Relaxed crystal structures

TaMoO5 (C2/c), relaxed in r2SCAN+U:
{"group": "C2/c", "cell": {"a": 8.416, "b": 6.228, "c": 7.149, "beta": 115.06}, "sites": [["Ta", "4e", 0, 0.4705, 0.25], ["Mo", "4a", 0, 0, 0], ["O", "4e", 0, 0.1411, 0.25], ["O", "8f", 0.0171, 0.3168, 0.9534], ["O", "8f", 0.2424, 0.0309, 0.6309]]}

V2Mo2O11 (C2/c), relaxed in r2SCAN+U:
{"group": "C2/c", "cell": {"a": 13.559, "b": 9, "c": 9.524, "beta": 118.79}, "sites": [["V", "8f", 0.9092, 0.2675, 0.8363], ["Mo", "8f", 0.1595, 0.0518, 0.0302], ["O", "4e", 0, 0.2991, 0.75], ["O", "8f", 0.9233, 0.4017, 0.9477], ["O", "8f", 0.8553, 0.0408, 0.6584], ["O", "8f", 0.0375, 0.1454, 1.0042], ["O", "8f", 0.7795, 0.3333, 0.6528], ["O", "8f", 0.8239, 0.1344, 0.8937]]}

V2Mo2O11 (C2/c), relaxed in r2SCAN+U:
{"group": "C2/c", "cell": {"a": 13.382, "b": 9.027, "c": 10.008, "beta": 123.46}, "sites": [["V", "8f", 0.9542, 0.2681, 0.8587], ["Mo", "8f", 0.1968, 0.0283, 0.0767], ["O", "4e", 0, 0.3745, 0.75], ["O", "8f", 0.0114, 0.3412, 0.0274], ["O", "8f", 0.727, 0.9262, 0.4782], ["O", "8f", 0.0917, 0.1394, 0.9074], ["O", "8f", 0.7994, 0.3501, 0.7381], ["O", "8f", 0.8832, 0.0882, 0.8665]]}
